Relaxed point defects in PtP4F12 (I-43m)

Each is one defect in a periodic cell, named by the atoms that it adds and removes. Nearby atoms may have rearranged, and its site needn't be the most stable one. Unless it was free, the lattice is the bulk crystal's, which may come from another functional.

One P vacancy (F48P15Pt4, charge -1), loosely relaxed in r2SCAN+rVV10:
67
Lattice="-8.0257 -8.0257 0 -8.0257 0 -8.0257 0 -8.0257 -8.0257" pbc="T T T"
P -8.935 -9.349 -14.654
F -7.453 -7.223 -13.48
P -13.309 -10.848 -13.363
P -10.717 -13.403 -13.156
F -9.213 -9.422 -13.144
Pt -12.058 -12.042 -12.006
F -10.931 -9.167 -11.01
F -5.487 -6.839 -10.971
F -6.901 -9.206 -10.858
F -6.914 -4.989 -10.945
P -13.413 -13.331 -10.769
F -9.241 -10.787 -10.845
P -10.795 -10.71 -10.752
F -9.176 -6.753 -10.812
F -11.139 -14.64 -9.802
F -9.667 -12.956 -9.326
P -6.757 -9.283 -9.31
F -13.173 -9.229 -9.285
P -9.302 -6.691 -9.261
P -9.489 -14.534 -9.228
F -6.905 -10.823 -9.152
F -10.921 -10.642 -9.199
F -5.202 -9.2 -9.232
F -10.852 -6.817 -9.165
F -5.377 -5.248 -9.209
F -9.198 -5.142 -9.095
F -6.904 -2.764 -8.98
F -7.797 -14.207 -8.867
P -14.667 -9.266 -8.926
Pt -8.007 -7.983 -8.007
F -13.505 -7.237 -7.287
F -2.322 -8.984 -7.122
Pt -7.175 -0.199 -7.124
F -8.935 -2.829 -6.988
F -5.073 -10.927 -6.886
F -9.235 -10.832 -6.937
F -10.834 -9.113 -6.797
F -5.153 -6.867 -6.828
F -6.802 -5.184 -6.782
F -2.872 -5.121 -6.802
F -5.041 -2.838 -6.759
P -9.288 -9.289 -6.744
P -6.702 -6.742 -6.707
F -10.799 -5.35 -6.693
F -6.839 -11.019 -5.332
P -2.62 -5.286 -5.275
F -1.089 -5.052 -5.255
F -9.118 -9.26 -5.193
F -5.262 -9.281 -5.221
F -6.811 -6.885 -5.159
F -2.625 -6.848 -5.225
P -5.158 -2.757 -5.197
F -6.718 -2.873 -5.105
F -9.17 -5.194 -5.026
F -5.036 -1.217 -5.036
F -10.79 -6.918 -4.947
Pt -3.898 -4.061 -3.936
F -6.806 -4.942 -2.952
F -1.063 -2.899 -2.752
F -2.716 -1.229 -2.825
F -9.022 -6.763 -2.715
F -5.334 -6.773 -2.652
P -2.619 -2.772 -2.664
P -5.312 -5.214 -2.65
F -7.247 -8.865 -2.257
F -5.267 -4.977 -1.123
F -2.752 -2.834 -1.107

One P vacancy (F48P15Pt4, charge -3), loosely relaxed in r2SCAN+rVV10:
67
Lattice="-8.0257 -8.0257 0 -8.0257 0 -8.0257 0 -8.0257 -8.0257" pbc="T T T"
F -14.821 -14.288 -14.814
P -9.097 -8.989 -14.637
F -7.789 -9.005 -13.568
P -10.816 -13.148 -13.366
P -13.28 -10.545 -13.277
F -9.99 -9.106 -13.264
Pt -12.014 -11.863 -12.015
F -5.33 -6.668 -11.021
F -6.881 -4.918 -10.974
F -10.845 -8.988 -10.851
P -13.365 -13.144 -10.808
F -9.172 -10.607 -10.845
F -6.771 -9.179 -10.788
F -9.112 -6.827 -10.778
P -10.729 -10.537 -10.731
F -13.256 -9.098 -9.987
F -9.611 -12.899 -9.612
P -9.394 -14.525 -9.397
F -2.978 -6.731 -9.364
F -10.845 -10.603 -9.174
P -6.633 -9.305 -9.245
F -5.091 -9.129 -9.153
P -9.231 -6.772 -9.227
F -5.312 -5.126 -9.245
F -6.696 -10.857 -9.141
P -14.63 -8.988 -9.095
F -10.781 -6.838 -9.109
F -9.061 -5.236 -9.046
F -6.808 -2.552 -8.91
Pt -8.128 -15.569 -8.13
Pt -7.951 -8.058 -7.953
F -13.561 -8.994 -7.786
F -2.611 -9.124 -7.359
F -6.949 -5.149 -6.95
F -10.99 -4.923 -6.881
F -5.152 -10.666 -6.806
F -10.786 -9.175 -6.769
F -5.174 -6.689 -6.835
F -8.918 -2.553 -6.824
F -9.144 -10.858 -6.701
P -6.725 -6.668 -6.723
F -2.773 -5.042 -6.744
F -5.022 -3.171 -6.693
P -9.243 -9.306 -6.635
F -11.03 -6.671 -5.327
F -9.253 -5.131 -5.32
F -6.809 -10.675 -5.157
F -5.174 -8.988 -5.162
F -2.894 -6.793 -5.178
F -6.846 -6.687 -5.173
P -2.622 -5.268 -5.21
P -5.177 -2.865 -5.182
F -5.174 -1.323 -5.174
F -9.147 -9.13 -5.093
F -1.076 -5.279 -5.121
F -6.688 -3.174 -5.023
Pt -3.839 -4.015 -3.845
F -9.364 -6.73 -2.981
F -5.176 -6.793 -2.906
F -6.739 -5.04 -2.78
F -1 -3.081 -2.653
F -7.351 -9.135 -2.608
P -5.205 -5.268 -2.631
P -2.524 -2.841 -2.517
F -2.547 -1.29 -2.544
F -5.115 -5.282 -1.084
F -2.689 -3.078 -0.996

One P vacancy (F48P15Pt4, charge -2, atomic moments summing to 0.8 μB), loosely relaxed in r2SCAN+rVV10:
67
Lattice="-8.0257 -8.0257 0 -8.0257 0 -8.0257 0 -8.0257 -8.0257" pbc="T T T"
P -9.179 -9.043 -14.833
F -7.859 -9.046 -13.781
F -10.06 -9.181 -13.49
P -10.813 -13.21 -13.311
P -13.276 -10.572 -13.276
Pt -12.031 -11.897 -12.003
F -10.783 -9.024 -10.971
F -5.329 -6.682 -10.966
F -6.913 -4.953 -10.987
F -9.176 -10.72 -10.88
P -13.399 -13.153 -10.792
P -10.726 -10.564 -10.764
F -6.82 -9.182 -10.789
F -9.101 -6.856 -10.786
F -13.217 -9.114 -9.995
F -9.613 -12.898 -9.322
P -9.519 -14.489 -9.176
F -10.839 -10.559 -9.208
P -6.651 -9.309 -9.246
F -5.106 -9.13 -9.185
P -9.238 -6.793 -9.235
F -5.367 -5.099 -9.23
F -6.708 -10.859 -9.141
F -10.786 -6.899 -9.136
F -3.059 -6.714 -9.121
F -9.103 -5.252 -9.066
P -14.512 -8.97 -9.034
F -6.737 -2.494 -8.771
Pt -8.03 -15.502 -8.023
Pt -7.959 -8.065 -7.946
F -13.385 -8.897 -7.797
F -2.6 -9.053 -7.615
F -6.723 -13.937 -7.332
F -8.962 -2.562 -7.094
F -6.984 -5.15 -6.916
F -5.123 -10.674 -6.802
F -5.193 -6.674 -6.814
F -10.951 -5.046 -6.833
F -2.776 -5.042 -6.782
F -9.131 -10.865 -6.693
F -10.786 -9.195 -6.741
P -6.747 -6.672 -6.707
F -5.11 -3.135 -6.706
P -9.241 -9.314 -6.623
F -6.803 -10.69 -5.153
F -2.842 -6.799 -5.215
F -10.992 -6.735 -5.205
F -6.861 -6.704 -5.153
P -2.612 -5.262 -5.246
F -1.06 -5.255 -5.164
F -9.251 -5.153 -5.22
P -5.217 -2.857 -5.187
F -5.229 -1.312 -5.159
F -9.128 -9.138 -5.079
F -5.146 -9.02 -5.134
F -6.727 -3.156 -4.982
Pt -3.843 -4.017 -3.904
F -5.123 -6.793 -2.853
F -9.409 -6.703 -2.721
F -6.698 -5.064 -2.673
P -5.151 -5.259 -2.616
F -1.008 -3.05 -2.645
P -2.542 -2.845 -2.548
F -2.573 -1.289 -2.53
F -7.368 -9.068 -2.444
F -4.939 -5.217 -1.088
F -2.74 -3.118 -1.036

One F vacancy (F47P16Pt4, charge +1), loosely relaxed in r2SCAN+rVV10:
67
Lattice="-8.0257 -8.0257 0 -8.0257 0 -8.0257 0 -8.0257 -8.0257" pbc="T T T"
Pt -7.998 -8.008 -16.006
P -14.691 -14.714 -15.042
P -9.404 -9.4 -14.829
P -10.745 -13.333 -13.304
P -13.334 -10.746 -13.304
F -9.221 -9.214 -13.31
Pt -12.036 -12.036 -12.046
F -9.205 -10.874 -10.883
F -10.873 -9.204 -10.883
F -6.858 -9.197 -10.862
F -9.199 -6.858 -10.861
F -5.197 -6.86 -10.945
F -6.862 -5.195 -10.946
P -13.337 -13.336 -10.795
P -10.754 -10.754 -10.757
P -6.741 -9.31 -9.309
P -9.31 -6.743 -9.307
P -9.35 -14.715 -9.219
F -10.866 -10.867 -9.206
F -6.852 -10.865 -9.198
P -14.713 -9.357 -9.228
F -5.187 -9.196 -9.203
F -10.865 -6.851 -9.197
F -9.196 -5.188 -9.201
F -5.233 -5.231 -9.24
F -9.193 -13.186 -9.1
F -13.185 -9.198 -9.111
F -2.854 -6.843 -9.117
F -6.84 -2.861 -9.126
Pt -8.028 -8.033 -8.033
F -13.153 -6.812 -6.957
F -6.79 -13.178 -6.917
F -10.862 -9.193 -6.851
F -2.905 -9.243 -6.925
F -5.193 -6.857 -6.853
F -6.857 -5.192 -6.853
F -9.251 -2.901 -6.923
F -9.198 -10.86 -6.85
F -5.209 -10.849 -6.832
F -10.849 -5.208 -6.832
F -2.832 -5.184 -6.846
F -5.187 -2.825 -6.845
P -9.307 -9.305 -6.74
P -6.747 -6.746 -6.743
P -2.725 -5.294 -5.29
P -5.295 -2.722 -5.289
F -9.197 -9.194 -5.186
F -5.197 -9.196 -5.15
F -6.858 -6.857 -5.189
F -2.848 -6.849 -5.185
F -9.196 -5.196 -5.151
F -1.167 -5.202 -5.188
F -6.85 -2.842 -5.185
F -5.202 -1.163 -5.183
F -6.858 -10.87 -5.148
F -10.87 -6.857 -5.147
Pt -4.001 -4.001 -4.008
F -5.188 -6.842 -2.844
F -6.848 -5.177 -2.85
F -1.164 -2.827 -2.829
F -2.826 -1.163 -2.828
F -6.863 -9.171 -2.724
F -9.167 -6.862 -2.716
P -5.292 -5.285 -2.748
P -2.72 -2.719 -2.732
F -5.192 -5.18 -1.185
F -2.836 -2.836 -1.176

One F vacancy (F47P16Pt4, charge -1), loosely relaxed in r2SCAN+rVV10:
67
Lattice="-8.0257 -8.0257 0 -8.0257 0 -8.0257 0 -8.0257 -8.0257" pbc="T T T"
Pt -8.038 -8.04 -16.006
P -9.293 -9.293 -14.727
P -14.734 -14.752 -14.483
P -10.787 -13.362 -13.367
P -13.364 -10.785 -13.367
F -9.208 -9.207 -13.15
Pt -12.079 -12.077 -12.093
F -5.244 -6.915 -10.978
F -6.917 -5.244 -10.984
P -13.392 -13.39 -10.863
F -9.255 -10.919 -10.892
F -10.919 -9.254 -10.891
F -6.905 -9.205 -10.869
F -9.207 -6.901 -10.867
P -10.81 -10.808 -10.789
P -6.767 -9.323 -9.321
P -9.324 -6.765 -9.319
F -5.28 -5.273 -9.304
P -9.237 -14.732 -9.227
F -10.927 -10.926 -9.236
F -6.89 -10.87 -9.206
P -14.734 -9.24 -9.232
F -5.213 -9.216 -9.232
F -10.871 -6.888 -9.203
F -2.79 -6.744 -9.168
F -9.216 -5.212 -9.226
F -6.746 -2.793 -9.17
F -9.118 -13.163 -9.124
F -13.165 -9.121 -9.134
Pt -8.032 -8.031 -8.029
F -6.891 -13.217 -6.999
F -13.208 -6.904 -7.022
F -9.205 -10.869 -6.879
F -5.232 -10.871 -6.894
F -10.867 -9.203 -6.881
F -5.194 -6.857 -6.874
F -10.874 -5.229 -6.894
F -6.86 -5.194 -6.874
P -9.319 -9.32 -6.756
F -2.843 -9.201 -6.771
P -6.744 -6.745 -6.753
F -2.813 -5.168 -6.821
F -9.206 -2.844 -6.77
F -5.162 -2.816 -6.824
P -2.703 -5.278 -5.271
P -5.272 -2.706 -5.274
F -6.889 -10.886 -5.214
F -9.215 -9.214 -5.204
F -5.223 -9.232 -5.212
F -10.89 -6.888 -5.215
F -6.849 -6.849 -5.2
F -9.234 -5.223 -5.213
F -6.819 -2.858 -5.152
F -2.86 -6.825 -5.148
F -1.154 -5.194 -5.143
F -5.185 -1.158 -5.145
Pt -3.971 -3.975 -4
F -6.775 -9.125 -2.781
F -9.12 -6.768 -2.776
F -5.142 -6.8 -2.819
F -6.801 -5.132 -2.826
F -1.143 -2.813 -2.825
F -2.813 -1.144 -2.828
P -5.253 -5.25 -2.704
P -2.692 -2.693 -2.713
F -5.122 -5.112 -1.166
F -2.821 -2.818 -1.166

One interstitial Pt atom (F48P16Pt5, charge +2), loosely relaxed in r2SCAN+rVV10:
69
Lattice="-8.0257 -8.0257 0 -8.0257 0 -8.0257 0 -8.0257 -8.0257" pbc="T T T"
P -14.696 -14.729 -14.989
P -8.989 -9.364 -14.889
F -10.634 -9.539 -14.692
F -6.828 -6.868 -13.444
F -8.834 -9.065 -13.313
P -10.714 -13.281 -13.046
Pt -10.792 -10.136 -12.588
Pt -12.418 -12.068 -12.246
F -5.244 -7.059 -11.327
P -5.589 -5.581 -11.167
F -7.115 -5.544 -11.205
F -6.848 -9.177 -10.778
F -9.438 -6.773 -10.716
P -10.519 -10.386 -10.531
F -9.083 -10.784 -10.19
F -11.314 -11.371 -9.663
F -10.682 -9.091 -9.738
F -5.327 -5.379 -9.665
P -14.767 -9.399 -9.477
F -13.213 -9.304 -9.52
P -9.31 -14.805 -9.422
F -9.226 -13.257 -9.329
F -6.843 -2.913 -9.266
P -6.678 -9.203 -9.222
F -5.135 -8.985 -9.159
F -2.819 -6.931 -9.231
P -9.289 -6.563 -9.171
F -8.996 -5.032 -9.171
F -6.686 -10.752 -9.045
F -10.808 -6.496 -8.833
Pt -7.981 -7.904 -7.97
F -6.841 -13.184 -7.03
F -9.46 -10.682 -7.027
F -13.144 -6.776 -7.015
F -6.652 -5.074 -7.022
F -10.922 -8.849 -6.922
F -2.792 -5.257 -6.876
F -5.107 -2.728 -6.868
P -9.396 -9.138 -6.775
F -5.113 -6.851 -6.797
P -6.654 -6.61 -6.75
F -8.752 -2.871 -6.827
F -5.472 -10.825 -6.671
F -10.725 -4.933 -6.525
P -2.683 -5.347 -5.321
P -5.193 -2.702 -5.306
F -7.328 -10.951 -5.189
P -5.829 -10.657 -5.182
F -9.327 -9.159 -5.217
F -2.774 -6.915 -5.201
F -6.829 -6.556 -5.201
F -1.125 -5.237 -5.227
F -6.746 -2.81 -5.168
F -5.762 -9.126 -5.097
F -10.849 -6.779 -5.051
F -5.082 -1.155 -5.124
F -9.233 -5.039 -4.691
Pt -3.959 -4.047 -4.045
F -6.993 -9.374 -2.989
F -9.256 -6.923 -2.943
F -6.84 -5.134 -2.854
F -5.218 -6.851 -2.845
P -5.287 -5.288 -2.766
F -1.157 -2.85 -2.819
F -2.851 -1.216 -2.839
P -2.715 -2.768 -2.727
F -5.166 -5.151 -1.216
F -2.842 -2.872 -1.17
Pt -7.95 -8.048 -0.168

One interstitial Pt atom (F48P16Pt5, charge -2), loosely relaxed in r2SCAN+rVV10:
69
Lattice="-8.0257 -8.0257 0 -8.0257 0 -8.0257 0 -8.0257 -8.0257" pbc="T T T"
F -13.581 -14.839 -14.789
P -9.524 -9.315 -14.809
P -15.186 -14.779 -14.733
P -13.282 -10.863 -13.338
F -9.403 -9.337 -13.235
F -7.189 -6.92 -13.167
Pt -11.938 -12.094 -12.069
F -5.26 -6.868 -11.007
F -6.793 -5.091 -11.015
F -9.104 -10.893 -10.872
F -10.793 -9.254 -10.882
P -13.292 -13.344 -10.831
P -10.658 -10.8 -10.778
F -6.815 -9.135 -10.796
F -8.742 -6.886 -10.78
P -14.758 -9.452 -9.429
F -3.06 -6.9 -9.436
P -9.513 -14.802 -9.267
F -9.359 -13.23 -9.286
F -13.197 -9.336 -9.307
P -6.659 -9.249 -9.25
F -10.653 -6.864 -9.348
P -9.107 -6.697 -9.294
F -5.228 -5.274 -9.272
F -6.794 -2.992 -9.335
F -10.794 -10.917 -9.232
F -5.107 -9.158 -9.166
F -9.064 -5.142 -9.21
F -6.804 -10.797 -9.137
Pt -8.051 -0.242 -8.237
Pt -7.879 -7.947 -7.934
F -5.249 -11.059 -6.858
F -8.706 -10.807 -6.906
F -3.069 -9.455 -6.939
F -10.635 -9.39 -6.86
F -10.913 -5.315 -6.895
F -9.317 -2.882 -6.893
F -5.256 -2.757 -6.883
F -7.18 -13.21 -6.838
Pt -1.706 -6.852 -6.831
F -5.054 -6.804 -6.789
F -6.721 -5.131 -6.768
P -9.091 -9.329 -6.694
P -6.599 -6.681 -6.658
F -2.657 -4.167 -6.572
F -5.211 -9.304 -5.286
P -10.732 -5.404 -5.347
F -9.172 -5.367 -5.312
P -2.673 -5.371 -5.324
F -6.94 -2.683 -5.256
P -5.364 -2.723 -5.311
F -10.915 -6.948 -5.213
F -5.144 -1.166 -5.176
F -6.784 -11.035 -5.082
F -9.048 -9.267 -5.137
F -6.713 -6.81 -5.109
F -1.261 -4.826 -4.712
F -2.717 -6.688 -4.185
Pt -4.227 -4.048 -3.996
F -6.787 -9.361 -2.97
F -2.97 -1.26 -2.899
F -9.291 -6.886 -2.834
F -1.294 -2.878 -2.848
P -2.867 -2.829 -2.792
F -5.297 -6.915 -2.688
F -6.958 -5.266 -2.654
P -5.383 -5.341 -2.669
F -2.965 -2.934 -1.223
F -5.184 -5.197 -1.11

One interstitial Pt atom (F48P16Pt5, charge +1, atomic moments summing to 0.8 μB), loosely relaxed in r2SCAN+rVV10:
69
Lattice="-8.0257 -8.0257 0 -8.0257 0 -8.0257 0 -8.0257 -8.0257" pbc="T T T"
P -14.69 -14.728 -15
P -8.986 -9.323 -14.858
F -10.603 -9.405 -14.654
F -6.81 -6.86 -13.455
F -8.716 -9.052 -13.327
P -10.737 -13.21 -13.178
Pt -10.896 -10.083 -12.471
Pt -12.465 -12.166 -12.239
F -5.221 -7.102 -11.196
F -7.092 -5.637 -11.072
P -5.549 -5.604 -11.026
F -6.891 -9.178 -10.78
F -9.457 -6.817 -10.716
P -10.569 -10.359 -10.435
F -9.13 -10.778 -10.08
F -11.348 -11.365 -9.558
F -10.706 -9.106 -9.55
P -9.316 -14.805 -9.453
P -14.779 -9.381 -9.517
F -13.226 -9.276 -9.525
F -5.342 -5.462 -9.495
F -9.237 -13.257 -9.355
F -2.827 -6.932 -9.256
F -6.85 -2.895 -9.297
P -6.715 -9.217 -9.226
F -5.168 -9.023 -9.166
P -9.309 -6.59 -9.173
F -9.034 -5.056 -9.188
F -6.735 -10.768 -9.068
F -10.832 -6.53 -8.846
Pt -7.994 -7.912 -7.95
F -6.836 -13.183 -7.053
F -9.46 -10.697 -6.99
F -13.137 -6.775 -7.042
F -6.711 -5.08 -6.956
F -10.924 -8.876 -6.859
F -2.775 -5.236 -6.881
F -5.11 -2.744 -6.875
F -5.406 -10.819 -6.832
F -5.131 -6.825 -6.777
F -8.788 -2.837 -6.849
P -9.393 -9.153 -6.738
P -6.679 -6.623 -6.721
F -10.665 -4.903 -6.676
F -7.256 -10.948 -5.362
P -5.728 -10.724 -5.316
P -2.663 -5.331 -5.327
P -5.196 -2.71 -5.314
F -9.308 -9.177 -5.182
F -5.69 -9.175 -5.194
F -2.756 -6.895 -5.211
F -10.79 -6.729 -5.202
F -6.844 -6.605 -5.168
F -1.108 -5.217 -5.226
F -6.744 -2.839 -5.172
F -5.099 -1.162 -5.135
F -9.248 -4.97 -4.787
Pt -3.946 -4.04 -4.049
F -6.977 -9.354 -3.031
F -9.269 -6.914 -2.976
F -6.83 -5.122 -2.862
F -5.206 -6.836 -2.839
P -5.278 -5.275 -2.77
F -1.155 -2.84 -2.819
F -2.853 -1.208 -2.841
P -2.711 -2.758 -2.728
F -5.156 -5.124 -1.222
F -2.842 -2.862 -1.172
Pt -7.941 -8.026 -0.202

One interstitial Pt atom (F48P16Pt5, charge -1, atomic moments summing to 0.7 μB), loosely relaxed in r2SCAN+rVV10:
69
Lattice="-8.0257 -8.0257 0 -8.0257 0 -8.0257 0 -8.0257 -8.0257" pbc="T T T"
P -9.505 -9.377 -14.803
P -15.146 -14.776 -14.73
P -13.298 -10.858 -13.327
F -9.373 -9.364 -13.236
F -7.173 -6.913 -13.171
Pt -11.952 -12.094 -12.069
F -5.278 -6.865 -11.002
F -6.808 -5.082 -10.995
F -9.12 -10.884 -10.861
F -10.817 -9.253 -10.884
P -13.304 -13.341 -10.827
P -10.676 -10.801 -10.776
F -6.794 -9.158 -10.809
F -8.777 -6.903 -10.798
F -3.037 -6.912 -9.485
P -14.786 -9.425 -9.397
P -9.498 -14.815 -9.337
F -9.348 -13.25 -9.316
F -13.237 -9.287 -9.257
P -6.647 -9.267 -9.259
F -10.655 -6.878 -9.334
P -9.107 -6.716 -9.298
F -5.224 -5.269 -9.267
F -6.829 -2.956 -9.292
F -10.816 -10.919 -9.229
F -6.785 -10.817 -9.152
F -5.092 -9.179 -9.177
F -9.066 -5.159 -9.222
Pt -7.871 -7.966 -7.947
F -8.753 -10.831 -6.913
F -3.043 -9.514 -6.918
F -10.644 -9.377 -6.87
F -10.923 -5.297 -6.902
F -9.257 -2.92 -6.903
F -5.23 -2.776 -6.934
F -7.168 -13.214 -6.838
F -5.273 -11.044 -6.85
Pt -1.741 -6.856 -6.826
F -13.559 -6.826 -6.779
F -5.052 -6.804 -6.787
F -6.722 -5.14 -6.774
P -9.096 -9.336 -6.708
P -6.603 -6.693 -6.667
F -2.765 -4.132 -6.457
P -10.744 -5.397 -5.354
P -5.347 -2.702 -5.379
F -5.213 -9.298 -5.266
F -9.185 -5.354 -5.316
P -2.642 -5.392 -5.336
F -6.911 -2.674 -5.288
F -10.919 -6.943 -5.227
F -5.126 -1.158 -5.231
F -6.803 -11.017 -5.067
F -9.056 -9.278 -5.15
F -6.714 -6.815 -5.115
F -1.326 -4.767 -4.665
F -2.817 -6.545 -4.114
Pt -4.259 -3.983 -3.946
F -6.825 -9.32 -2.928
F -9.243 -6.912 -2.879
F -2.927 -1.245 -2.892
F -1.235 -2.864 -2.842
P -2.795 -2.801 -2.776
F -5.255 -6.959 -2.724
P -5.358 -5.402 -2.664
F -6.921 -5.298 -2.652
F -2.925 -2.912 -1.22
F -5.15 -5.246 -1.118
Pt -0.066 -0.207 -0.176

One interstitial Pt atom (F48P16Pt5, charge -3, atomic moments summing to 0.5 μB), loosely relaxed in r2SCAN+rVV10:
69
Lattice="-8.0257 -8.0257 0 -8.0257 0 -8.0257 0 -8.0257 -8.0257" pbc="T T T"
P -9.48 -9.238 -14.795
P -15.253 -14.798 -14.619
P -13.269 -10.836 -13.334
F -9.341 -9.266 -13.215
F -7.081 -7.131 -13.072
Pt -11.958 -12.108 -12.07
F -5.392 -6.857 -11.016
F -6.84 -5.021 -11.04
F -9.119 -10.879 -10.881
F -10.827 -9.27 -10.91
P -13.351 -13.337 -10.844
P -10.675 -10.814 -10.779
F -6.813 -9.17 -10.797
F -8.741 -6.903 -10.791
F -3.209 -6.994 -9.665
F -9.492 -13.233 -9.522
P -14.751 -9.406 -9.446
F -10.647 -6.875 -9.354
P -9.674 -14.822 -9.275
F -13.173 -9.324 -9.318
P -6.658 -9.26 -9.251
P -9.103 -6.701 -9.308
F -5.299 -5.266 -9.283
F -6.786 -2.959 -9.349
F -10.799 -10.899 -9.23
F -5.108 -9.179 -9.164
F -9.068 -5.146 -9.231
F -6.815 -10.805 -9.116
Pt -7.868 -7.936 -7.945
F -5.218 -11 -6.86
F -8.644 -10.795 -6.95
F -10.608 -9.4 -6.891
F -3.043 -9.364 -6.86
Pt -1.609 -6.7 -6.89
F -10.903 -5.303 -6.892
F -9.317 -2.828 -6.864
F -5.231 -2.8 -6.89
F -13.614 -6.911 -6.764
F -5.052 -6.772 -6.791
F -6.745 -5.122 -6.761
P -9.068 -9.334 -6.709
P -6.595 -6.67 -6.662
F -7.015 -13.199 -6.589
F -2.57 -4.053 -6.456
F -5.16 -9.278 -5.258
P -10.745 -5.418 -5.341
F -9.185 -5.367 -5.291
P -2.609 -5.384 -5.303
P -5.332 -2.753 -5.318
F -6.909 -2.683 -5.26
F -9.04 -9.294 -5.154
F -10.914 -6.965 -5.242
F -5.075 -1.205 -5.189
F -6.777 -10.962 -5.102
F -6.718 -6.815 -5.115
F -1.253 -4.818 -4.571
F -2.737 -6.714 -4.189
Pt -4.232 -4.083 -3.984
F -6.718 -9.357 -3.006
F -3.025 -1.283 -2.942
F -9.314 -7.023 -2.845
F -1.314 -2.854 -2.814
P -2.888 -2.842 -2.788
F -5.3 -6.94 -2.685
P -5.385 -5.367 -2.662
F -6.96 -5.289 -2.638
F -3.005 -2.913 -1.216
F -5.176 -5.224 -1.104
Pt -8.042 -8.245 -0.242

One interstitial Pt atom (F48P16Pt5, charge +3, atomic moments summing to 2.4 μB), loosely relaxed in r2SCAN+rVV10:
69
Lattice="-8.0257 -8.0257 0 -8.0257 0 -8.0257 0 -8.0257 -8.0257" pbc="T T T"
P -14.666 -14.731 -14.963
P -9.334 -9.433 -14.99
F -9.171 -9.146 -13.451
F -6.859 -6.884 -13.441
P -10.701 -13.3 -13.307
P -13.284 -10.754 -13.337
Pt -12.008 -12.013 -12.016
Pt -11.088 -8.051 -12.01
F -5.209 -6.878 -11.059
F -6.896 -5.218 -11.094
P -13.388 -13.368 -10.882
F -9.209 -10.938 -10.651
F -6.868 -9.175 -10.609
F -9.199 -6.867 -10.609
P -10.759 -10.976 -10.544
F -10.883 -9.313 -10.316
F -5.335 -5.289 -9.326
P -9.355 -14.74 -9.24
P -14.651 -9.506 -9.229
F -9.123 -13.22 -9.105
P -6.637 -9.341 -9.09
F -2.862 -6.793 -9.075
P -9.367 -6.593 -9.069
F -9.194 -5.067 -9.079
F -6.827 -3.005 -9.114
F -10.905 -11.243 -9.028
F -6.786 -10.868 -8.965
F -13.122 -9.398 -9.049
F -5.106 -9.177 -9.029
F -10.903 -6.732 -8.982
Pt -16.008 -8.092 -8.123
Pt -7.996 -7.952 -7.928
F -5.081 -6.654 -7.067
F -6.799 -13.199 -7.041
F -9.124 -10.88 -6.968
F -10.897 -9.286 -7.006
F -2.846 -9.29 -7.048
F -13.13 -6.847 -7.002
F -6.805 -5.01 -6.981
F -2.852 -4.864 -6.996
F -5.114 -10.887 -6.852
P -6.603 -6.531 -6.865
F -9.173 -2.938 -6.943
P -9.369 -9.365 -6.831
F -10.811 -5.133 -6.829
F -5.314 -2.719 -6.739
F -2.911 -6.774 -5.676
P -2.744 -5.113 -5.474
F -9.265 -9.213 -5.299
F -6.679 -6.698 -5.329
F -1.197 -5.183 -5.344
F -6.807 -10.833 -5.213
F -5.138 -9.175 -5.234
F -10.856 -6.82 -5.184
P -5.354 -2.672 -5.184
F -9.154 -5.184 -5.143
F -6.891 -2.783 -4.983
F -5.188 -1.14 -4.992
Pt -3.999 -4.039 -4.04
F -1.147 -2.842 -2.879
F -2.849 -1.207 -2.857
F -5.21 -6.857 -2.79
F -6.842 -5.163 -2.837
F -6.711 -9.341 -2.741
F -9.243 -6.861 -2.748
P -5.298 -5.281 -2.72
P -2.694 -2.751 -2.744
F -5.165 -5.141 -1.179
F -2.808 -2.873 -1.195

One interstitial P atom (F48P17Pt4, charge +1), loosely relaxed in r2SCAN+rVV10:
69
Lattice="-8.0257 -8.0257 0 -8.0257 0 -8.0257 0 -8.0257 -8.0257" pbc="T T T"
Pt -15.885 -15.841 -15.98
P -14.482 -14.429 -14.947
P -9.141 -9.153 -14.732
P -13.541 -10.944 -13.352
F -9.019 -9.115 -13.177
P -13.736 -14.543 -12.822
Pt -12.391 -12.475 -12.092
F -7.099 -6.26 -12.07
F -11.194 -9.452 -11.398
F -9.488 -11.087 -11.312
P -10.995 -10.937 -11.059
F -6.942 -9.14 -11
F -9.371 -6.956 -10.878
P -5.192 -5.285 -10.136
F -5.19 -6.819 -9.959
F -6.671 -5.021 -9.814
F -11.021 -10.876 -9.524
F -7.25 -10.936 -9.503
P -6.915 -9.414 -9.461
P -9.222 -14.689 -9.275
F -9.286 -13.127 -9.31
F -5.37 -9.528 -9.292
P -14.681 -9.109 -9.293
F -13.12 -9.084 -9.29
P -9.415 -6.813 -9.328
F -2.726 -6.941 -9.153
F -9.309 -5.26 -9.244
F -6.841 -2.625 -9.185
F -10.957 -6.938 -9.142
F -4.54 -4.839 -8.824
Pt -8.115 -8.132 -8.1
F -12.982 -6.494 -7.44
F -6.757 -12.903 -7.188
F -9.371 -10.986 -7.093
F -10.987 -9.273 -7.045
F -5.207 -3.01 -7.038
P -9.442 -9.44 -6.899
F -2.795 -5.335 -6.924
F -9.024 -2.674 -6.896
F -5.204 -10.878 -6.836
F -2.672 -9.069 -6.807
F -5.245 -7.143 -6.832
P -6.796 -6.965 -6.75
F -6.825 -5.403 -6.823
F -10.711 -4.983 -6.83
F -10.696 -6.923 -5.475
P -5.274 -2.83 -5.489
F -5.241 -1.269 -5.473
P -2.656 -5.328 -5.369
F -7.056 -10.977 -5.329
F -9.361 -9.402 -5.343
P -10.715 -5.386 -5.341
F -1.103 -5.198 -5.297
F -6.815 -3.003 -5.309
F -6.955 -7.111 -5.206
F -2.77 -6.868 -5.148
F -5.273 -9.463 -4.967
F -9.243 -5.108 -4.992
Pt -3.952 -3.999 -4.163
F -6.848 -5.142 -3.128
P -5.305 -5.203 -2.895
F -1.171 -2.774 -2.878
F -2.885 -1.153 -2.908
F -6.873 -8.985 -2.807
F -9.1 -6.893 -2.792
F -5.167 -6.757 -2.822
P -2.731 -2.705 -2.821
F -5.302 -4.895 -1.37
F -2.888 -2.848 -1.275
